Relaxed structures from a DFT study of H at the Σ11 (113)[1-10] symmetric tilt grain boundary in bcc Mo

They can include metastable forms and reference structures, such as a clean host or a free molecule. Learned potentials proposed many of the starting structures, and made any amorphous part.

A slab (HMo167), relaxed in r2SCAN with the first 24 atoms held:
168
Lattice="6.6838 7.3892 0 -6.6838 7.3892 0 0 0 38.97" pbc="T T F"
Mo -5.569 8.437 18.043
Mo -1.113 8.437 18.043
Mo 3.343 8.437 18.043
Mo 1.115 3.625 18.766
Mo -1.113 11.015 18.766
Mo 3.343 11.015 18.766
Mo -3.341 6.361 18.899
Mo 1.115 6.361 18.899
Mo 5.571 6.361 18.899
Mo -1.113 4.411 20.211
Mo 3.343 4.411 20.211
Mo -5.569 7.198 20.186
Mo -1.113 7.197 20.186
Mo 3.343 7.198 20.186
Mo 1.115 11.8 20.211
Mo -1.113 1.77 20.384
Mo -3.341 9.159 20.384
Mo 1.115 9.159 20.384
Mo -3.341 6.44 21.475
Mo 1.115 6.44 21.475
Mo 5.571 6.44 21.475
Mo -3.341 3.725 21.682
Mo 1.115 3.724 21.682
Mo -1.113 11.114 21.682
Mo -3.343 7.728 6.513
Mo 1.113 7.728 6.513
Mo 5.569 7.728 6.513
Mo -1.115 2.901 6.932
Mo -3.343 10.29 6.932
Mo 1.113 10.29 6.932
Mo -1.114 5.6 7.366
Mo 3.342 5.6 7.366
Mo 1.114 12.989 7.366
Mo -5.57 8.326 7.699
Mo -1.114 8.326 7.699
Mo 3.342 8.326 7.699
Mo 1.115 3.62 8.156
Mo -1.113 11.009 8.156
Mo 3.343 11.009 8.156
Mo -3.341 6.35 8.604
Mo 1.115 6.35 8.604
Mo 5.57 6.35 8.604
Mo -1.112 1.691 9.157
Mo -3.34 9.08 9.157
Mo 1.116 9.08 9.157
Mo -1.112 4.372 9.605
Mo 3.344 4.372 9.605
Mo 1.116 11.761 9.605
Mo -5.568 7.043 10.102
Mo -1.113 7.043 10.102
Mo 3.343 7.043 10.102
Mo 1.115 2.324 10.552
Mo -1.113 9.713 10.552
Mo 3.343 9.713 10.552
Mo -3.341 4.999 11.035
Mo 1.115 4.999 11.034
Mo -1.113 12.388 11.034
Mo -3.341 7.679 11.515
Mo 1.115 7.679 11.515
Mo 5.57 7.679 11.515
Mo -1.113 2.984 12.008
Mo -3.341 10.373 12.008
Mo 1.115 10.373 12.008
Mo -1.113 5.663 12.464
Mo 3.342 5.663 12.464
Mo 1.114 13.052 12.464
Mo -5.568 8.359 12.944
Mo -1.113 8.359 12.944
Mo 3.343 8.359 12.944
Mo 1.115 3.65 13.4
Mo -1.113 11.039 13.4
Mo 3.343 11.039 13.4
Mo -3.341 6.343 13.88
Mo 1.115 6.343 13.88
Mo 5.571 6.343 13.88
Mo -1.113 1.651 14.368
Mo -3.341 9.04 14.368
Mo 1.115 9.04 14.368
Mo -1.113 4.321 14.841
Mo 3.343 4.321 14.841
Mo 1.115 11.711 14.841
Mo -5.569 6.999 15.293
Mo -1.113 6.999 15.293
Mo 3.343 6.999 15.293
Mo 1.115 2.323 15.811
Mo -1.113 9.712 15.811
Mo 3.343 9.712 15.811
Mo -3.341 4.942 16.243
Mo 1.114 4.942 16.244
Mo -1.114 12.332 16.244
Mo -3.341 7.696 16.695
Mo 1.115 7.697 16.695
Mo 5.57 7.696 16.695
Mo -1.114 2.978 17.334
Mo -3.342 10.367 17.334
Mo 1.114 10.368 17.334
Mo -1.113 5.626 17.642
Mo 3.343 5.627 17.642
Mo 1.115 13.015 17.642
Mo -5.57 8.53 22.309
Mo -1.111 8.528 22.311
Mo 3.342 8.524 22.317
Mo -1.114 5.727 22.771
Mo 3.342 5.73 22.768
Mo 1.114 13.118 22.773
Mo -1.115 3.085 23.093
Mo -3.342 10.477 23.096
Mo 1.115 10.476 23.093
Mo -3.342 7.813 23.672
Mo 1.115 7.81 23.676
Mo 5.569 7.811 23.675
Mo -3.341 5.063 24.16
Mo 1.113 5.067 24.163
Mo -1.116 12.455 24.163
Mo 1.112 2.425 24.593
Mo -1.112 9.814 24.59
Mo 3.342 9.812 24.596
Mo -5.571 7.106 25.09
Mo -1.114 7.11 25.096
Mo 3.34 7.104 25.108
Mo -1.116 4.421 25.572
Mo 3.341 4.422 25.561
Mo 1.113 11.809 25.57
Mo -1.111 1.755 26.013
Mo -3.343 9.141 26.008
Mo 1.11 9.146 26.012
Mo 1.119 6.449 26.499
Mo -3.343 6.453 26.483
Mo 5.564 6.452 26.496
Mo -3.341 3.756 26.982
Mo 1.121 3.765 26.974
Mo -1.125 11.151 26.978
Mo -5.574 8.465 27.462
Mo -1.113 8.459 27.453
Mo 3.341 8.465 27.469
Mo -1.112 5.78 27.94
Mo 1.112 13.168 27.938
Mo 3.337 5.789 27.973
Mo -1.121 3.104 28.408
Mo -3.347 10.499 28.406
Mo 1.12 10.493 28.404
Mo -3.34 7.822 28.867
Mo 1.11 7.832 28.873
Mo 5.568 7.825 28.875
Mo -3.342 5.145 29.323
Mo 1.104 5.143 29.385
Mo -1.111 12.542 29.369
Mo 1.104 2.43 29.792
Mo -1.108 9.85 29.818
Mo 3.338 9.819 29.89
Mo -5.556 7.104 30.347
Mo -1.129 7.111 30.354
Mo 3.336 7.111 30.358
Mo -1.127 4.397 30.799
Mo 3.335 4.382 30.82
Mo 1.122 11.796 30.797
Mo -1.039 1.686 31.19
Mo 1.056 9.066 31.205
Mo -3.363 9.131 31.264
Mo -3.353 6.344 31.602
Mo 1.107 6.39 31.614
Mo 5.567 6.414 31.584
Mo -3.349 3.805 31.997
Mo -1.121 11.059 32.026
Mo 1.113 3.71 32.105
Mo -5.555 8.546 32.457
Mo -1.129 8.524 32.452
H 1.079 5.282 33.16

A slab (HMo167), relaxed in r2SCAN with the first 24 atoms held:
168
Lattice="6.6838 7.3892 0 -6.6838 7.3892 0 0 0 38.97" pbc="T T F"
Mo -5.569 8.437 18.043
Mo -1.113 8.437 18.043
Mo 3.343 8.437 18.043
Mo 1.115 3.625 18.766
Mo -1.113 11.015 18.766
Mo 3.343 11.015 18.766
Mo -3.341 6.361 18.899
Mo 1.115 6.361 18.899
Mo 5.571 6.361 18.899
Mo -1.113 4.411 20.211
Mo 3.343 4.411 20.211
Mo -5.569 7.198 20.186
Mo -1.113 7.197 20.186
Mo 3.343 7.198 20.186
Mo 1.115 11.8 20.211
Mo -1.113 1.77 20.384
Mo -3.341 9.159 20.384
Mo 1.115 9.159 20.384
Mo -3.341 6.44 21.475
Mo 1.115 6.44 21.475
Mo 5.571 6.44 21.475
Mo -3.341 3.725 21.682
Mo 1.115 3.724 21.682
Mo -1.113 11.114 21.682
Mo -3.343 7.728 6.513
Mo 1.113 7.728 6.513
Mo 5.568 7.728 6.513
Mo -1.116 2.901 6.933
Mo -3.344 10.29 6.933
Mo 1.112 10.29 6.933
Mo -1.115 5.6 7.366
Mo 3.341 5.6 7.366
Mo 1.113 12.99 7.366
Mo -5.57 8.327 7.699
Mo -1.114 8.327 7.699
Mo 3.342 8.327 7.699
Mo 1.114 3.621 8.157
Mo -1.114 11.01 8.157
Mo 3.342 11.01 8.156
Mo -3.342 6.35 8.604
Mo 1.114 6.35 8.604
Mo 5.57 6.35 8.604
Mo -1.113 1.691 9.157
Mo -3.341 9.081 9.157
Mo 1.115 9.081 9.157
Mo -1.112 4.372 9.605
Mo 3.343 4.372 9.605
Mo 1.115 11.762 9.605
Mo -5.569 7.043 10.102
Mo -1.113 7.044 10.102
Mo 3.343 7.043 10.102
Mo 1.115 2.325 10.552
Mo -1.113 9.714 10.552
Mo 3.343 9.714 10.552
Mo -3.341 4.999 11.035
Mo 1.115 4.999 11.035
Mo -1.113 12.388 11.035
Mo -3.342 7.679 11.515
Mo 1.114 7.679 11.515
Mo 5.57 7.679 11.515
Mo -1.113 2.985 12.008
Mo -3.341 10.374 12.008
Mo 1.115 10.374 12.008
Mo -1.114 5.663 12.465
Mo 3.342 5.663 12.464
Mo 1.114 13.053 12.464
Mo -5.569 8.36 12.944
Mo -1.113 8.36 12.944
Mo 3.343 8.36 12.944
Mo 1.114 3.65 13.4
Mo -1.114 11.039 13.4
Mo 3.342 11.039 13.4
Mo -3.341 6.343 13.88
Mo 1.115 6.343 13.88
Mo 5.571 6.343 13.88
Mo -1.113 1.651 14.368
Mo -3.341 9.04 14.368
Mo 1.115 9.04 14.368
Mo -1.114 4.322 14.841
Mo 3.342 4.321 14.841
Mo 1.114 11.711 14.841
Mo -5.569 6.999 15.293
Mo -1.113 6.999 15.293
Mo 3.343 6.999 15.293
Mo 1.115 2.323 15.811
Mo -1.113 9.712 15.811
Mo 3.343 9.712 15.811
Mo -3.342 4.942 16.244
Mo 1.114 4.942 16.244
Mo -1.114 12.332 16.243
Mo -3.341 7.697 16.695
Mo 1.114 7.697 16.695
Mo 5.57 7.696 16.695
Mo -1.114 2.978 17.334
Mo -3.342 10.368 17.334
Mo 1.114 10.368 17.334
Mo -1.113 5.627 17.642
Mo 3.342 5.626 17.642
Mo 1.115 13.016 17.642
Mo -5.566 8.527 22.312
Mo -1.112 8.524 22.316
Mo 3.343 8.528 22.312
Mo -1.113 5.728 22.768
Mo 3.342 5.725 22.77
Mo 1.114 13.115 22.77
Mo -1.113 3.087 23.097
Mo -3.34 10.474 23.093
Mo 1.114 10.474 23.093
Mo -3.34 7.809 23.675
Mo 1.115 7.809 23.675
Mo 5.571 7.812 23.672
Mo -3.34 5.065 24.164
Mo 1.115 5.065 24.164
Mo -1.113 12.452 24.16
Mo 1.118 2.423 24.592
Mo -1.112 9.81 24.596
Mo 3.343 9.812 24.591
Mo -5.568 7.107 25.096
Mo -1.113 7.104 25.107
Mo 3.343 7.108 25.096
Mo -1.113 4.418 25.561
Mo 3.342 4.419 25.57
Mo 1.116 11.808 25.568
Mo -1.112 1.75 26.009
Mo -3.345 9.143 26.015
Mo 1.119 9.142 26.015
Mo -3.335 6.448 26.497
Mo 1.109 6.448 26.497
Mo 5.572 6.449 26.48
Mo -3.33 3.758 26.979
Mo 1.106 3.758 26.98
Mo -1.112 11.142 26.979
Mo -5.566 8.455 27.455
Mo -1.114 8.461 27.468
Mo 3.341 8.455 27.454
Mo 3.341 5.776 27.937
Mo 1.117 13.166 27.94
Mo -1.112 5.787 27.971
Mo -1.112 3.108 28.411
Mo -3.334 10.492 28.4
Mo 1.109 10.49 28.398
Mo -3.344 7.828 28.873
Mo 1.12 7.825 28.876
Mo 5.57 7.819 28.862
Mo -1.112 12.532 29.324
Mo -3.349 5.148 29.375
Mo 1.124 5.149 29.378
Mo 1.123 2.453 29.82
Mo 3.335 9.842 29.82
Mo -1.112 9.825 29.884
Mo 3.367 7.108 30.348
Mo -5.581 7.104 30.357
Mo -1.115 7.134 30.357
Mo -1.122 4.374 30.845
Mo 3.353 4.403 30.805
Mo 1.103 11.79 30.802
Mo -3.403 9.084 31.186
Mo 1.172 9.075 31.185
Mo -1.111 1.727 31.271
Mo 5.572 6.335 31.604
Mo -3.339 6.395 31.592
Mo 1.099 6.404 31.602
Mo 1.127 3.645 32.049
H -0.933 6.077 31.972
Mo 3.327 11.042 32.043
Mo -1.112 11.193 32.005
Mo 3.352 8.486 32.449
Mo -5.569 8.513 32.46

A slab (HMo167), relaxed in r2SCAN with the first 24 atoms held:
168
Lattice="6.6838 7.3892 0 -6.6838 7.3892 0 0 0 38.97" pbc="T T F"
Mo -5.569 8.437 18.043
Mo -1.113 8.437 18.043
Mo 3.343 8.437 18.043
Mo 1.115 3.625 18.766
Mo -1.113 11.015 18.766
Mo 3.343 11.015 18.766
Mo -3.341 6.361 18.899
Mo 1.115 6.361 18.899
Mo 5.571 6.361 18.899
Mo -1.113 4.411 20.211
Mo 3.343 4.411 20.211
Mo -5.569 7.198 20.186
Mo -1.113 7.197 20.186
Mo 3.343 7.198 20.186
Mo 1.115 11.8 20.211
Mo -1.113 1.77 20.384
Mo -3.341 9.159 20.384
Mo 1.115 9.159 20.384
Mo -3.341 6.44 21.475
Mo 1.115 6.44 21.475
Mo 5.571 6.44 21.475
Mo -3.341 3.725 21.682
Mo 1.115 3.724 21.682
Mo -1.113 11.114 21.682
Mo -3.344 7.726 6.513
Mo 1.112 7.726 6.513
Mo 5.568 7.726 6.513
Mo -1.116 2.899 6.933
Mo -3.344 10.288 6.933
Mo 1.112 10.288 6.933
Mo -1.115 5.598 7.367
Mo 3.341 5.598 7.367
Mo 1.113 12.987 7.367
Mo -5.571 8.325 7.7
Mo -1.115 8.325 7.7
Mo 3.341 8.325 7.7
Mo 1.114 3.619 8.157
Mo -1.114 11.008 8.157
Mo 3.342 11.008 8.157
Mo -3.342 6.348 8.605
Mo 1.114 6.349 8.605
Mo 5.57 6.348 8.605
Mo -1.113 1.69 9.158
Mo -3.341 9.079 9.158
Mo 1.115 9.079 9.158
Mo -1.113 4.371 9.605
Mo 3.343 4.37 9.605
Mo 1.115 11.76 9.605
Mo -5.569 7.042 10.103
Mo -1.113 7.042 10.103
Mo 3.343 7.042 10.103
Mo 1.115 2.323 10.553
Mo -1.113 9.712 10.553
Mo 3.343 9.712 10.553
Mo -3.342 4.998 11.035
Mo 1.114 4.997 11.035
Mo -1.114 12.387 11.035
Mo -3.342 7.678 11.515
Mo 1.114 7.678 11.515
Mo 5.57 7.678 11.515
Mo -1.114 2.983 12.008
Mo -3.342 10.372 12.008
Mo 1.114 10.373 12.008
Mo -1.114 5.662 12.465
Mo 3.342 5.662 12.465
Mo 1.114 13.051 12.465
Mo -5.569 8.359 12.944
Mo -1.113 8.358 12.944
Mo 3.343 8.358 12.944
Mo 1.114 3.649 13.401
Mo -1.114 11.038 13.401
Mo 3.342 11.038 13.401
Mo -3.341 6.342 13.88
Mo 1.115 6.342 13.88
Mo 5.571 6.342 13.88
Mo -1.113 1.65 14.369
Mo -3.341 9.04 14.368
Mo 1.115 9.04 14.369
Mo -1.114 4.321 14.842
Mo 3.342 4.321 14.842
Mo 1.114 11.71 14.842
Mo -5.569 6.998 15.294
Mo -1.113 6.998 15.294
Mo 3.342 6.998 15.294
Mo 1.115 2.322 15.811
Mo -1.113 9.712 15.811
Mo 3.343 9.712 15.811
Mo -3.342 4.942 16.244
Mo 1.114 4.942 16.243
Mo -1.114 12.331 16.244
Mo -3.342 7.696 16.695
Mo 1.114 7.696 16.695
Mo 5.57 7.696 16.695
Mo -1.114 2.978 17.334
Mo -3.342 10.367 17.335
Mo 1.114 10.367 17.334
Mo -1.113 5.626 17.642
Mo 3.343 5.626 17.642
Mo 1.115 13.016 17.642
Mo -5.569 8.523 22.319
Mo -1.114 8.528 22.311
Mo 3.345 8.527 22.312
Mo -1.114 5.725 22.77
Mo 3.341 5.725 22.769
Mo 1.114 13.117 22.767
Mo -1.113 3.083 23.093
Mo -3.344 10.473 23.094
Mo 1.114 10.476 23.096
Mo -3.342 7.808 23.675
Mo 1.114 7.81 23.671
Mo 5.571 7.807 23.676
Mo -3.342 5.064 24.163
Mo 1.113 5.061 24.16
Mo -1.114 12.453 24.163
Mo 1.114 2.419 24.599
Mo -1.115 9.81 24.59
Mo 3.345 9.81 24.591
Mo -5.57 7.101 25.109
Mo -1.114 7.106 25.094
Mo 3.343 7.106 25.096
Mo -1.114 4.416 25.57
Mo 3.341 4.418 25.568
Mo 1.114 11.806 25.558
Mo -1.117 1.751 26.017
Mo -3.339 9.139 26.016
Mo 1.114 9.137 26.008
Mo -3.349 6.445 26.497
Mo 1.115 6.447 26.479
Mo 5.576 6.444 26.497
Mo -3.349 3.755 26.976
Mo 1.115 3.75 26.984
Mo -1.107 11.144 26.977
Mo -5.572 8.456 27.477
Mo -1.117 8.453 27.452
Mo 3.344 8.452 27.454
Mo -1.114 5.772 27.935
Mo 3.343 5.772 27.938
Mo 1.114 13.169 27.973
Mo -1.108 3.096 28.406
Mo -3.348 10.49 28.396
Mo 1.114 10.494 28.401
Mo -3.334 7.819 28.873
Mo 1.114 7.818 28.862
Mo 5.564 7.818 28.875
Mo 1.114 5.141 29.321
Mo -3.337 5.142 29.37
Mo -1.121 12.529 29.372
Mo -1.126 9.843 29.82
Mo 3.341 9.848 29.813
Mo 1.119 2.435 29.889
Mo -1.097 7.104 30.346
Mo -5.563 7.109 30.38
Mo 3.323 7.108 30.353
Mo -1.104 4.409 30.799
Mo 3.334 4.411 30.806
Mo 1.11 11.77 30.827
Mo -1.177 1.67 31.207
Mo -3.267 9.063 31.185
Mo 1.112 9.124 31.26
H 0.788 1.391 31.54
Mo 1.113 6.34 31.612
Mo -3.328 6.389 31.591
Mo 5.546 6.362 31.593
Mo 1.12 3.825 31.999
Mo -1.12 11.06 32.041
Mo 3.346 11.057 32.029
Mo -1.094 8.503 32.451
Mo 3.326 8.507 32.455

A slab (HMo168), relaxed in r2SCAN with the first 24 atoms held:
169
Lattice="6.6838 7.3892 0 -6.6838 7.3892 0 0 0 38.97" pbc="T T F"
Mo -5.569 8.437 18.043
Mo -1.113 8.437 18.043
Mo 3.343 8.437 18.043
Mo 1.115 3.625 18.766
Mo -1.113 11.015 18.766
Mo 3.343 11.015 18.766
Mo -3.341 6.361 18.899
Mo 1.115 6.361 18.899
Mo 5.571 6.361 18.899
Mo -1.113 4.411 20.211
Mo 3.343 4.411 20.211
Mo -5.569 7.198 20.186
Mo -1.113 7.197 20.186
Mo 3.343 7.198 20.186
Mo 1.115 11.8 20.211
Mo -1.113 1.77 20.384
Mo -3.341 9.159 20.384
Mo 1.115 9.159 20.384
Mo -3.341 6.44 21.475
Mo 1.115 6.44 21.475
Mo 5.571 6.44 21.475
Mo -3.341 3.725 21.682
Mo 1.115 3.724 21.682
Mo -1.113 11.114 21.682
Mo -3.344 7.727 6.513
Mo 1.112 7.727 6.513
Mo 5.568 7.727 6.513
Mo -1.116 2.9 6.933
Mo -3.344 10.29 6.933
Mo 1.112 10.29 6.933
Mo -1.115 5.6 7.366
Mo 3.341 5.599 7.366
Mo 1.113 12.989 7.366
Mo -5.571 8.326 7.699
Mo -1.115 8.326 7.699
Mo 3.341 8.326 7.699
Mo 1.114 3.62 8.157
Mo -1.114 11.009 8.157
Mo 3.342 11.009 8.157
Mo -3.342 6.349 8.604
Mo 1.114 6.349 8.604
Mo 5.57 6.349 8.604
Mo -1.113 1.691 9.157
Mo -3.341 9.08 9.157
Mo 1.115 9.08 9.157
Mo -1.113 4.371 9.605
Mo 3.343 4.371 9.605
Mo 1.115 11.761 9.605
Mo -5.569 7.043 10.102
Mo -1.113 7.043 10.102
Mo 3.343 7.043 10.102
Mo 1.115 2.324 10.552
Mo -1.113 9.713 10.552
Mo 3.343 9.713 10.552
Mo -3.342 4.998 11.035
Mo 1.114 4.998 11.035
Mo -1.114 12.388 11.035
Mo -3.342 7.679 11.515
Mo 1.114 7.679 11.515
Mo 5.57 7.679 11.515
Mo -1.114 2.984 12.008
Mo -3.342 10.373 12.008
Mo 1.114 10.373 12.008
Mo -1.114 5.663 12.465
Mo 3.342 5.663 12.465
Mo 1.114 13.052 12.465
Mo -5.569 8.359 12.944
Mo -1.113 8.359 12.944
Mo 3.343 8.359 12.944
Mo 1.114 3.649 13.4
Mo -1.114 11.038 13.4
Mo 3.342 11.038 13.4
Mo -3.341 6.342 13.88
Mo 1.115 6.343 13.88
Mo 5.571 6.342 13.88
Mo -1.113 1.651 14.368
Mo -3.341 9.04 14.368
Mo 1.115 9.04 14.368
Mo -1.114 4.321 14.841
Mo 3.342 4.321 14.841
Mo 1.114 11.71 14.841
Mo -5.569 6.999 15.293
Mo -1.113 6.999 15.293
Mo 3.342 6.999 15.293
Mo 1.115 2.323 15.811
Mo -1.113 9.712 15.811
Mo 3.343 9.712 15.811
Mo -3.342 4.942 16.244
Mo 1.114 4.942 16.244
Mo -1.114 12.332 16.243
Mo -3.341 7.696 16.695
Mo 1.114 7.696 16.695
Mo 5.57 7.696 16.695
Mo -1.114 2.978 17.334
Mo -3.342 10.367 17.334
Mo 1.114 10.368 17.334
Mo -1.113 5.626 17.643
Mo 3.343 5.626 17.643
Mo 1.115 13.015 17.643
Mo -5.568 8.526 22.313
Mo -1.113 8.526 22.312
Mo 3.344 8.527 22.312
Mo -1.113 5.726 22.774
Mo 3.342 5.727 22.774
Mo 1.114 13.116 22.773
Mo -1.113 3.087 23.093
Mo -3.341 10.476 23.094
Mo 1.114 10.477 23.093
Mo -3.341 7.811 23.676
Mo 1.115 7.812 23.676
Mo 5.571 7.811 23.676
Mo -3.341 5.069 24.158
Mo 1.115 5.069 24.159
Mo -1.113 12.458 24.159
Mo 1.116 2.426 24.593
Mo -1.112 9.816 24.593
Mo 3.344 9.816 24.593
Mo -5.568 7.113 25.101
Mo -1.113 7.113 25.1
Mo 3.344 7.112 25.1
Mo -1.114 4.42 25.574
Mo 3.342 4.418 25.575
Mo 1.115 11.809 25.573
Mo -1.112 1.756 26.015
Mo -3.34 9.147 26.016
Mo 1.116 9.146 26.014
Mo 1.115 6.449 26.493
Mo 5.572 6.449 26.493
Mo -3.341 6.452 26.491
Mo -3.34 3.766 26.97
Mo 1.115 3.765 26.972
Mo -1.112 11.154 26.973
Mo -5.567 8.458 27.461
Mo -1.113 8.458 27.46
Mo 3.344 8.457 27.461
Mo -1.112 5.777 27.943
Mo 3.344 5.777 27.945
Mo 1.116 13.166 27.945
Mo -1.112 3.104 28.414
Mo -3.341 10.493 28.421
Mo 1.116 10.493 28.413
Mo -3.341 7.83 28.872
Mo 1.119 7.828 28.866
Mo 5.571 7.827 28.867
Mo -3.34 5.148 29.351
Mo 1.119 5.154 29.363
Mo -1.115 12.541 29.366
Mo 1.114 2.474 29.821
Mo -1.111 9.861 29.825
Mo 3.344 9.865 29.812
Mo -5.574 7.129 30.361
Mo -1.108 7.13 30.357
Mo 3.344 7.129 30.368
Mo -1.115 4.411 30.815
Mo 3.341 4.407 30.822
Mo 1.118 11.798 30.817
Mo -1.127 1.721 31.268
Mo -3.345 9.113 31.284
Mo 1.142 9.111 31.264
Mo -3.346 6.371 31.636
Mo 1.113 6.395 31.611
Mo 5.576 6.384 31.609
Mo -3.34 3.713 32.04
Mo 1.098 3.693 32.033
Mo -1.101 11.068 32.038
Mo -5.581 8.505 32.455
Mo -1.121 8.498 32.456
Mo 3.343 8.507 32.461
H -3.203 8.002 32.89

A slab (HMo168), relaxed in r2SCAN with the first 24 atoms held:
169
Lattice="6.6838 7.3892 0 -6.6838 7.3892 0 0 0 38.97" pbc="T T F"
Mo -5.569 8.437 18.043
Mo -1.113 8.437 18.043
Mo 3.343 8.437 18.043
Mo 1.115 3.625 18.766
Mo -1.113 11.015 18.766
Mo 3.343 11.015 18.766
Mo -3.341 6.361 18.899
Mo 1.115 6.361 18.899
Mo 5.571 6.361 18.899
Mo -1.113 4.411 20.211
Mo 3.343 4.411 20.211
Mo -5.569 7.198 20.186
Mo -1.113 7.197 20.186
Mo 3.343 7.198 20.186
Mo 1.115 11.8 20.211
Mo -1.113 1.77 20.384
Mo -3.341 9.159 20.384
Mo 1.115 9.159 20.384
Mo -3.341 6.44 21.475
Mo 1.115 6.44 21.475
Mo 5.571 6.44 21.475
Mo -3.341 3.725 21.682
Mo 1.115 3.724 21.682
Mo -1.113 11.114 21.682
Mo -3.342 7.728 6.513
Mo 1.114 7.728 6.513
Mo 5.57 7.728 6.513
Mo -1.114 2.902 6.932
Mo -3.342 10.291 6.932
Mo 1.114 10.291 6.932
Mo -1.113 5.601 7.366
Mo 3.343 5.6 7.366
Mo 1.115 12.99 7.366
Mo -5.569 8.327 7.699
Mo -1.113 8.327 7.699
Mo 3.343 8.327 7.699
Mo 1.116 3.621 8.156
Mo -1.112 11.01 8.156
Mo 3.344 11.01 8.156
Mo -3.34 6.35 8.604
Mo 1.116 6.35 8.604
Mo 5.572 6.35 8.604
Mo -1.111 1.691 9.157
Mo -3.339 9.081 9.157
Mo 1.117 9.081 9.157
Mo -1.111 4.372 9.605
Mo 3.345 4.372 9.605
Mo 1.117 11.762 9.605
Mo -5.567 7.044 10.102
Mo -1.111 7.044 10.102
Mo 3.344 7.044 10.102
Mo 1.116 2.325 10.552
Mo -1.111 9.714 10.552
Mo 3.344 9.714 10.552
Mo -3.34 4.999 11.034
Mo 1.116 4.999 11.034
Mo -1.112 12.388 11.034
Mo -3.341 7.68 11.515
Mo 1.115 7.679 11.515
Mo 5.571 7.679 11.515
Mo -1.112 2.985 12.008
Mo -3.34 10.374 12.008
Mo 1.116 10.374 12.008
Mo -1.113 5.664 12.464
Mo 3.343 5.664 12.465
Mo 1.115 13.053 12.464
Mo -5.568 8.36 12.944
Mo -1.112 8.36 12.944
Mo 3.344 8.36 12.944
Mo 1.115 3.65 13.4
Mo -1.112 11.039 13.4
Mo 3.343 11.039 13.4
Mo -3.34 6.343 13.88
Mo 1.116 6.343 13.88
Mo 5.572 6.343 13.88
Mo -1.112 1.651 14.368
Mo -3.34 9.04 14.368
Mo 1.116 9.04 14.368
Mo -1.113 4.322 14.841
Mo 3.343 4.321 14.841
Mo 1.115 11.711 14.841
Mo -5.568 6.999 15.293
Mo -1.113 6.999 15.293
Mo 3.343 6.999 15.293
Mo 1.116 2.323 15.811
Mo -1.112 9.712 15.811
Mo 3.344 9.712 15.811
Mo -3.341 4.943 16.243
Mo 1.115 4.943 16.243
Mo -1.113 12.332 16.243
Mo -3.341 7.697 16.695
Mo 1.115 7.697 16.695
Mo 5.571 7.696 16.695
Mo -1.114 2.978 17.334
Mo -3.342 10.368 17.334
Mo 1.114 10.368 17.334
Mo -1.113 5.626 17.643
Mo 3.343 5.626 17.643
Mo 1.115 13.016 17.643
Mo -5.568 8.528 22.313
Mo -1.112 8.53 22.311
Mo 3.343 8.529 22.312
Mo -1.114 5.73 22.774
Mo 3.342 5.729 22.774
Mo 1.113 13.119 22.774
Mo -1.114 3.091 23.094
Mo -3.341 10.48 23.095
Mo 1.115 10.48 23.094
Mo -3.341 7.816 23.675
Mo 1.115 7.817 23.675
Mo 5.57 7.814 23.676
Mo -3.341 5.073 24.16
Mo 1.115 5.072 24.162
Mo -1.113 12.462 24.161
Mo 1.115 2.431 24.592
Mo -1.113 9.821 24.593
Mo 3.344 9.821 24.593
Mo -5.569 7.118 25.102
Mo -1.112 7.12 25.098
Mo 3.343 7.118 25.101
Mo -1.113 4.427 25.576
Mo 3.341 4.426 25.577
Mo 1.114 11.816 25.574
Mo -1.113 1.763 26.014
Mo -3.341 9.155 26.015
Mo 1.115 9.152 26.017
Mo -3.341 6.458 26.492
Mo 1.117 6.459 26.488
Mo 5.57 6.456 26.495
Mo -3.342 3.772 26.972
Mo 1.118 3.773 26.977
Mo -1.114 11.161 26.977
Mo -5.569 8.469 27.464
Mo -1.113 8.467 27.46
Mo 3.345 8.465 27.461
Mo -1.113 5.783 27.935
Mo 1.114 13.176 27.946
Mo 3.341 5.786 27.951
Mo -1.114 3.113 28.418
Mo -3.342 10.505 28.42
Mo 1.112 10.501 28.415
Mo -3.344 7.841 28.867
Mo 1.123 7.826 28.878
Mo 5.576 7.837 28.869
Mo -3.344 5.165 29.357
Mo 1.114 5.159 29.35
Mo -1.115 12.553 29.366
Mo 1.114 2.486 29.818
Mo -1.121 9.876 29.837
Mo 3.349 9.874 29.815
Mo -1.111 7.137 30.335
Mo -5.564 7.143 30.371
Mo 3.348 7.143 30.374
Mo -1.112 4.417 30.805
Mo 3.33 4.428 30.825
Mo 1.116 11.817 30.811
Mo 1.127 9.127 31.245
Mo -1.115 1.721 31.273
Mo -3.353 9.117 31.268
Mo -3.342 6.41 31.606
Mo 5.569 6.397 31.611
Mo 1.089 6.431 31.705
Mo -3.336 3.715 32.022
Mo 1.111 3.722 32.037
Mo -1.116 11.098 32.031
Mo -1.002 8.405 32.45
Mo -5.559 8.524 32.462
Mo 3.353 8.52 32.465
H 0.071 6.993 33.208
